Relaxed structures from a DFT study of PF2 adsorbed on Ru/Si-terminated CsCl-type RuSi(110)

They can include metastable forms and reference structures, such as a clean host or a free molecule. Learned potentials proposed many of the starting structures, and made any amorphous part.

A slab (F2PRu32Si32), relaxed in rev-vdW-DF2 with the first 32 atoms held:
67
Lattice="10.1525 0 0 -3.3842 9.5719 0 0 0 22.5" pbc="T T F"
Ru 0.846 1.196 6
Si 3.384 1.196 6
Ru 5.922 1.196 6
Si 8.46 1.196 6
Si 0 3.59 6
Ru 2.538 3.59 6
Si 5.076 3.59 6
Ru 7.614 3.59 6
Ru -0.846 5.982 6
Si 1.692 5.982 6
Ru 4.23 5.982 6
Si 6.768 5.982 6
Si -1.692 8.375 6
Ru 0.846 8.375 6
Si 3.384 8.375 6
Ru 5.922 8.375 6
Si 0 0 8.072
Ru 2.538 0 8.072
Si 5.076 0 8.072
Ru 7.614 0 8.072
Ru -0.846 2.393 8.072
Si 1.692 2.393 8.072
Ru 4.23 2.393 8.072
Si 6.768 2.393 8.072
Si -1.692 4.786 8.072
Ru 0.846 4.786 8.072
Si 3.384 4.786 8.072
Ru 5.922 4.786 8.072
Ru -2.538 7.179 8.072
Si 0 7.179 8.072
Ru 2.538 7.179 8.072
Si 5.076 7.179 8.072
Ru 0.844 1.201 10.086
Ru 5.925 1.193 10.086
Ru 2.511 3.605 10.122
Ru 7.619 3.589 10.086
Ru -0.822 5.962 10.122
Ru 4.207 6.004 10.123
Ru 0.874 8.361 10.122
Ru 5.918 8.377 10.086
Si 3.384 1.196 10.179
Si 8.46 1.196 10.18
Si -0.024 3.556 10.154
Si 5.094 3.576 10.178
Si 1.692 5.982 10.221
Si 6.768 5.982 10.179
Si -1.711 8.388 10.178
Si 3.407 8.408 10.153
Ru 2.522 0.033 12.122
Ru -0.845 2.396 12.122
Ru 4.245 2.358 12.122
Ru 5.959 4.781 12.122
Ru 7.577 7.181 12.123
Ru 4.227 9.567 12.123
Si 3.487 4.713 12.162
Si -0.103 7.252 12.162
Si 1.698 2.423 12.315
Si 6.767 2.393 12.275
Si -1.666 4.802 12.314
Ru 0.867 4.816 12.252
Ru 2.515 7.147 12.253
Si 5.05 7.162 12.316
Si 1.685 9.542 12.315
Si -3.384 9.571 12.275
P 1.689 5.981 14.046
F 2.653 5.3 15.128
F 0.728 6.662 15.131

A slab (F2PRu32Si32), relaxed in rev-vdW-DF2 with the first 32 atoms held:
67
Lattice="10.1525 0 0 -3.3842 9.5719 0 0 0 22.5" pbc="T T F"
Ru 0.846 1.196 6
Si 3.384 1.196 6
Ru 5.922 1.196 6
Si 8.46 1.196 6
Si 0 3.59 6
Ru 2.538 3.59 6
Si 5.076 3.59 6
Ru 7.614 3.59 6
Ru -0.846 5.982 6
Si 1.692 5.982 6
Ru 4.23 5.982 6
Si 6.768 5.982 6
Si -1.692 8.375 6
Ru 0.846 8.375 6
Si 3.384 8.375 6
Ru 5.922 8.375 6
Si 0 0 8.072
Ru 2.538 0 8.072
Si 5.076 0 8.072
Ru 7.614 0 8.072
Ru -0.846 2.393 8.072
Si 1.692 2.393 8.072
Ru 4.23 2.393 8.072
Si 6.768 2.393 8.072
Si -1.692 4.786 8.072
Ru 0.846 4.786 8.072
Si 3.384 4.786 8.072
Ru 5.922 4.786 8.072
Ru -2.538 7.179 8.072
Si 0 7.179 8.072
Ru 2.538 7.179 8.072
Si 5.076 7.179 8.072
Ru 0.871 1.192 10.083
Ru 5.916 1.198 10.086
Ru 2.549 3.594 10.088
Ru 7.626 3.581 10.101
Ru 4.229 5.992 10.095
Ru 0.849 8.365 10.087
Ru 5.934 8.379 10.084
Si 3.393 1.2 10.181
Si 8.455 1.185 10.161
Si 0.013 3.576 10.171
Si 5.082 3.59 10.179
Ru -0.899 6.002 10.161
Si 1.693 5.977 10.182
Si 6.761 5.99 10.198
Si -1.683 8.407 10.161
Si 3.375 8.376 10.182
Ru 7.594 0.013 12.12
Ru 9.334 2.304 12.111
Ru 4.237 2.401 12.127
Ru 0.856 4.76 12.118
Ru 5.926 4.798 12.118
Ru 2.525 7.17 12.136
Ru -0.808 9.556 12.124
Si 1.703 2.379 12.249
Si -0.007 7.164 12.194
Si 5.016 7.205 12.217
Ru 7.494 7.281 12.222
Si 5.092 0.013 12.275
Si 6.768 2.393 12.279
Si 3.392 4.788 12.308
Si 6.764 9.57 12.33
Si 8.532 4.553 12.374
P 7.929 6.006 14.013
F 6.777 5.463 14.991
F -1.192 6.355 15.188
